Relaxed structures from a DFT study of HCOO adsorbed on Rh(111)

They can include metastable forms and reference structures, such as a clean host or a free molecule. Learned potentials proposed many of the starting structures, and made any amorphous part.

A slab (CHO2Rh64), relaxed in rev-vdW-DF2 with the first 32 atoms held:
68
Lattice="10.7803 0 0 -5.3901 9.336 0 0 0 22.5" pbc="T T F"
Rh 0 1.556 6
Rh 2.695 1.556 6
Rh 5.39 1.556 6
Rh 8.085 1.556 6
Rh -1.347 3.89 6
Rh 1.347 3.89 6
Rh 4.043 3.89 6
Rh 6.738 3.89 6
Rh -2.695 6.224 6
Rh 0 6.224 6
Rh 2.695 6.224 6
Rh 5.39 6.224 6
Rh -4.043 8.558 6
Rh -1.348 8.558 6
Rh 1.348 8.558 6
Rh 4.043 8.558 6
Rh 1.347 0.778 8.2
Rh 4.043 0.778 8.2
Rh 6.738 0.778 8.2
Rh 9.433 0.778 8.2
Rh 0 3.112 8.2
Rh 2.695 3.112 8.2
Rh 5.39 3.112 8.2
Rh 8.085 3.112 8.2
Rh -1.347 5.446 8.2
Rh 1.347 5.446 8.2
Rh 4.043 5.446 8.2
Rh 6.738 5.446 8.2
Rh -2.695 7.78 8.2
Rh 0 7.78 8.2
Rh 2.695 7.78 8.2
Rh 5.39 7.78 8.2
Rh 2.696 0.004 10.36
Rh 10.769 0 10.36
Rh 1.346 2.342 10.36
Rh 4.039 2.338 10.363
Rh 6.733 2.335 10.364
Rh 9.426 2.335 10.362
Rh -0.003 4.674 10.36
Rh 2.689 4.689 10.39
Rh 5.383 4.673 10.364
Rh 8.079 4.67 10.363
Rh -1.349 7.005 10.359
Rh 1.343 7.007 10.388
Rh 4.026 7 10.379
Rh 6.729 7.005 10.363
Rh 0.009 9.33 10.39
Rh 2.679 9.332 10.381
Rh -0.003 1.563 12.528
Rh 2.686 1.561 12.528
Rh 5.377 1.573 12.527
Rh 8.086 1.574 12.525
Rh -1.357 3.891 12.529
Rh 1.333 3.883 12.524
Rh 4.042 3.884 12.527
Rh 6.732 3.895 12.53
Rh -2.707 6.228 12.527
Rh -0.043 6.212 12.515
Rh 5.401 6.228 12.528
Rh -4.046 8.567 12.526
Rh -1.374 8.563 12.526
Rh 4.07 8.579 12.512
Rh 2.691 6.219 12.604
Rh 1.335 8.571 12.602
O 2.59 6.422 14.681
O 1.446 8.395 14.681
C 2.019 7.409 15.232
H 2.022 7.411 16.338

A slab (CHO2Rh64), relaxed in rev-vdW-DF2 with the first 32 atoms held:
68
Lattice="10.7803 0 0 -5.3901 9.336 0 0 0 22.5" pbc="T T F"
Rh 0 1.556 6
Rh 2.695 1.556 6
Rh 5.39 1.556 6
Rh 8.085 1.556 6
Rh -1.347 3.89 6
Rh 1.347 3.89 6
Rh 4.043 3.89 6
Rh 6.738 3.89 6
Rh -2.695 6.224 6
Rh 0 6.224 6
Rh 2.695 6.224 6
Rh 5.39 6.224 6
Rh -4.043 8.558 6
Rh -1.348 8.558 6
Rh 1.348 8.558 6
Rh 4.043 8.558 6
Rh 1.347 0.778 8.2
Rh 4.043 0.778 8.2
Rh 6.738 0.778 8.2
Rh 9.433 0.778 8.2
Rh 0 3.112 8.2
Rh 2.695 3.112 8.2
Rh 5.39 3.112 8.2
Rh 8.085 3.112 8.2
Rh -1.347 5.446 8.2
Rh 1.347 5.446 8.2
Rh 4.043 5.446 8.2
Rh 6.738 5.446 8.2
Rh -2.695 7.78 8.2
Rh 0 7.78 8.2
Rh 2.695 7.78 8.2
Rh 5.39 7.78 8.2
Rh -0.004 0.006 10.36
Rh 2.689 0.021 10.39
Rh 5.383 0.005 10.364
Rh 8.078 0.002 10.363
Rh -1.35 2.337 10.359
Rh 1.343 2.339 10.387
Rh 4.026 2.332 10.379
Rh 6.729 2.337 10.363
Rh -2.694 4.672 10.36
Rh 0.008 4.662 10.39
Rh 2.679 4.664 10.381
Rh 5.378 4.668 10.36
Rh -4.045 7.009 10.36
Rh -1.352 7.006 10.363
Rh 1.343 7.003 10.364
Rh 4.035 7.003 10.362
Rh -0.043 1.543 12.515
Rh 5.4 1.56 12.528
Rh 8.073 1.56 12.527
Rh -1.375 3.895 12.526
Rh 4.07 3.911 12.512
Rh 6.734 3.899 12.526
Rh -2.704 6.229 12.528
Rh -0.013 6.241 12.527
Rh 2.695 6.241 12.525
Rh 5.387 6.231 12.528
Rh -4.058 8.55 12.523
Rh -1.349 8.552 12.527
Rh 1.342 8.563 12.53
Rh 4.033 8.559 12.529
Rh 2.691 1.551 12.604
Rh 1.335 3.903 12.602
O 2.583 1.75 14.682
O 1.439 3.723 14.681
C 2.008 2.735 15.232
H 2.005 2.733 16.339
